Relaxed structures: F-43m GaP(110) on Pnma NdGaO3(100)

2 cells of GaP(110) on 1 of NdGaO3(100), with [001] along [001]; the film is strained by +0.3% and −0.2% in the plane and +0.1% along its normal. The learned potential PET-MAD placed the film on the substrate, for up to three pairs of terminations. DFT then relaxed up to 6 Å on each side of the interface, with the rest of the substrate held and the rest of the film rigid, and the same atoms of each slab alone.

The interface (34 Ga, 14 Nd, 42 O and 20 P atoms), relaxed in r2SCAN+rVV10:
110
Lattice="5.4229 0 0 0 7.7085 0 0 0 51.2" pbc="T T F"
O 3.695 0.085 6.675
O 3.692 3.769 6.676
O 0.37 1.927 7.506
Nd 2.808 5.783 7.463
O 5.293 5.778 7.631
Ga 5.269 0.076 7.722
Ga 5.268 3.779 7.721
Nd 2.745 1.929 7.771
O 1.51 4.078 8.789
O 1.508 7.485 8.786
O 4.273 0.235 9.348
O 4.271 3.616 9.347
Nd 0.085 5.78 10.187
Ga 2.688 0.025 10.436
O 2.347 1.927 10.366
Ga 2.687 3.83 10.437
O 3.027 5.781 10.432
Nd 5.381 1.927 10.675
O 1.156 4.146 11.637
O 1.156 7.415 11.637
O 3.857 0.33 12.07
O 3.857 3.524 12.07
Nd 2.655 5.781 12.986
O 0.434 1.927 13.135
Ga 0 0 13.23
Ga 0 3.854 13.23
O 4.989 5.781 13.324
Nd 2.768 1.927 13.473
O 1.566 4.184 14.39
O 1.566 7.379 14.39
O 4.277 0.33 14.821
O 4.277 3.524 14.821
Nd 0.056 5.781 15.737
O 2.278 1.927 15.886
Ga 2.712 0 15.981
Ga 2.712 3.854 15.981
O 3.145 5.781 16.076
Nd 5.367 1.927 16.225
O 1.146 4.184 17.141
O 1.146 7.379 17.141
O 3.857 0.33 17.572
O 3.857 3.524 17.572
Nd 2.655 5.781 18.488
O 0.434 1.927 18.638
Ga 0 0 18.732
Ga 0 3.854 18.732
O 4.989 5.781 18.827
Nd 2.768 1.927 18.976
O 1.566 4.184 19.892
O 1.566 7.379 19.892
O 4.277 0.305 20.351
O 4.277 3.55 20.351
Nd 0.052 5.781 21.248
O 2.345 1.927 21.374
Ga 2.724 3.867 21.502
Ga 2.724 7.696 21.502
O 3.116 5.782 21.621
Nd 0.001 1.927 21.659
O 1.124 4.105 22.539
O 1.124 7.458 22.54
O 3.72 0.3 23.275
O 3.719 3.555 23.275
O 5.018 5.782 23.897
O 0.308 1.928 23.989
Ga 0.016 3.91 24.063
Nd 2.65 5.782 24.129
Ga 0.016 7.653 24.063
Nd 2.573 1.928 24.592
O 1.399 4.012 25.364
O 1.399 7.554 25.364
P 4.329 5.785 26.831
P 4.487 1.931 26.869
Ga 0.363 3.942 27.032
Ga 0.363 7.628 27.033
Ga 3.176 1.931 28.824
P 1.808 0 28.867
P 1.808 3.861 28.867
Ga 3.167 5.785 28.852
Ga 0.437 0.008 30.785
P 4.5 1.931 30.779
Ga 0.437 3.854 30.785
P 4.512 5.785 30.785
P 1.797 0.004 32.707
Ga 3.151 1.931 32.707
P 1.797 3.859 32.707
Ga 3.151 5.785 32.707
Ga 0.44 0.004 34.631
P 4.509 1.931 34.631
Ga 0.44 3.858 34.631
P 4.509 5.786 34.631
P 1.797 0.004 36.555
Ga 3.151 1.931 36.555
P 1.797 3.859 36.555
Ga 3.151 5.785 36.555
Ga 0.44 0.004 38.479
P 4.509 1.931 38.48
Ga 0.44 3.858 38.479
P 4.509 5.786 38.48
P 1.774 0.004 40.416
Ga 3.137 1.931 40.378
P 1.774 3.858 40.416
Ga 3.137 5.785 40.378
P 4.507 1.929 42.311
P 4.507 5.783 42.311
Ga 0.439 0.002 42.394
Ga 0.439 3.856 42.394
Ga 2.768 1.927 43.849
Ga 2.768 5.781 43.849
P 1.635 3.853 44.445
P 1.635 7.707 44.445

The strained slab of F-43m GaP(110) alone (20 Ga and 20 P atoms), relaxed in r2SCAN+rVV10:
40
Lattice="5.4229 0 0 0 7.7085 0 0 0 30.72" pbc="T T F"
P 4.374 1.931 6.508
P 4.374 5.785 6.507
Ga 0.085 0.005 7.105
Ga 0.085 3.859 7.105
P 1.823 0.007 8.643
Ga 3.178 1.934 8.56
P 1.824 3.861 8.644
Ga 3.178 5.788 8.559
P 4.513 1.936 10.537
P 4.513 5.79 10.537
Ga 0.452 0.009 10.576
Ga 0.453 3.863 10.576
P 1.825 0.009 12.474
Ga 3.179 1.936 12.474
P 1.825 3.863 12.474
Ga 3.179 5.79 12.474
Ga 0.467 0.009 14.398
P 4.537 1.936 14.398
Ga 0.467 3.863 14.398
P 4.537 5.79 14.398
P 1.825 0.009 16.323
Ga 3.179 1.936 16.322
P 1.825 3.863 16.323
Ga 3.179 5.79 16.322
Ga 0.467 0.009 18.247
P 4.537 1.936 18.247
Ga 0.467 3.863 18.247
P 4.537 5.79 18.247
Ga 3.165 1.936 20.146
Ga 3.165 5.79 20.146
P 1.802 0.009 20.184
P 1.802 3.863 20.184
P 4.535 1.933 22.078
P 4.535 5.788 22.078
Ga 0.467 0.006 22.161
Ga 0.467 3.86 22.161
Ga 2.796 1.931 23.616
Ga 2.796 5.786 23.616
P 1.662 0.003 24.213
P 1.662 3.858 24.213

The interface (34 Ga, 14 Nd, 42 O and 20 P atoms), relaxed in r2SCAN+rVV10:
110
Lattice="5.4229 0 0 0 7.7085 0 0 0 51.2" pbc="T T F"
O 3.697 0.007 6.747
O 1.984 3.812 6.667
O 0.142 1.932 7.647
O 5.233 5.607 7.619
Ga 0.359 3.797 7.663
Nd 2.819 5.686 7.709
Ga 5.248 0.01 7.767
Nd 2.759 1.866 7.812
O 1.468 7.464 8.727
O 4.043 3.631 9.163
O 1.304 4.028 9.261
O 4.267 0.162 9.424
Nd 0.033 5.751 10.322
O 2.339 1.871 10.419
Ga 2.691 3.796 10.545
O 2.999 5.784 10.521
Ga 2.711 0.015 10.563
Nd 5.378 1.989 10.627
O 1.136 7.416 11.681
O 1.176 4.145 11.802
O 3.857 0.33 12.139
O 3.857 3.524 12.139
Nd 2.655 5.781 13.055
O 0.434 1.927 13.204
Ga 0 0 13.299
Ga 0 3.854 13.299
O 4.989 5.781 13.393
Nd 2.768 1.927 13.542
O 1.566 4.184 14.459
O 1.566 7.379 14.459
O 4.277 0.33 14.89
O 4.277 3.524 14.89
Nd 0.056 5.781 15.806
Ga 2.712 0 16.05
O 2.278 1.927 15.955
Ga 2.712 3.854 16.05
O 3.145 5.781 16.144
Nd 5.367 1.927 16.294
O 1.146 4.184 17.21
O 1.146 7.379 17.21
O 3.857 0.33 17.641
O 3.857 3.524 17.641
Nd 2.655 5.781 18.557
O 0.434 1.927 18.707
Ga 0 0 18.801
Ga 0 3.854 18.801
O 4.989 5.781 18.896
Nd 2.768 1.927 19.045
O 1.566 4.184 19.961
O 1.566 7.379 19.961
O 4.285 0.327 20.416
O 4.284 3.545 20.385
Nd 0.067 5.745 21.337
O 2.324 1.954 21.442
Ga 2.718 0.015 21.525
Ga 2.756 3.873 21.559
O 3.149 5.794 21.608
Nd 5.405 1.948 21.754
O 1.136 7.412 22.57
O 1.286 4.162 22.826
O 3.933 3.501 23.162
O 3.719 0.356 23.291
O 0.44 1.82 24.025
O 4.985 5.839 24.002
Nd 2.654 5.893 24.041
Ga 0.046 7.678 24.127
Ga 0.003 3.962 24.354
Nd 2.656 2.066 24.528
O 1.379 7.367 25.453
O 3.237 4.55 25.837
P 4.276 1.29 26.843
Ga 0.222 3.261 26.87
P 4.213 5.055 27.048
Ga 0.214 7.074 26.957
Ga 2.967 1.258 28.788
P 1.602 3.181 28.787
Ga 2.878 5.14 28.936
P 1.55 7.061 28.874
Ga 0.225 3.188 30.728
P 4.263 1.284 30.758
P 4.298 5.128 30.788
Ga 0.191 7.08 30.784
Ga 2.919 1.278 32.687
P 1.565 3.205 32.687
Ga 2.919 5.132 32.687
P 1.565 7.06 32.687
P 4.277 1.278 34.611
Ga 0.207 3.205 34.611
P 4.277 5.133 34.611
Ga 0.207 7.059 34.611
Ga 2.919 1.278 36.535
P 1.565 3.205 36.535
Ga 2.919 5.132 36.535
P 1.565 7.06 36.535
P 4.277 1.278 38.459
Ga 0.207 3.205 38.459
P 4.277 5.133 38.459
Ga 0.207 7.059 38.459
Ga 2.905 1.278 40.358
P 1.542 3.205 40.396
Ga 2.905 5.132 40.358
P 1.542 7.059 40.396
P 4.275 1.276 42.291
P 4.275 5.13 42.291
Ga 0.207 3.203 42.373
Ga 0.207 7.057 42.373
Ga 2.536 1.274 43.828
Ga 2.536 5.128 43.828
P 1.402 3.2 44.425
P 1.402 7.054 44.425
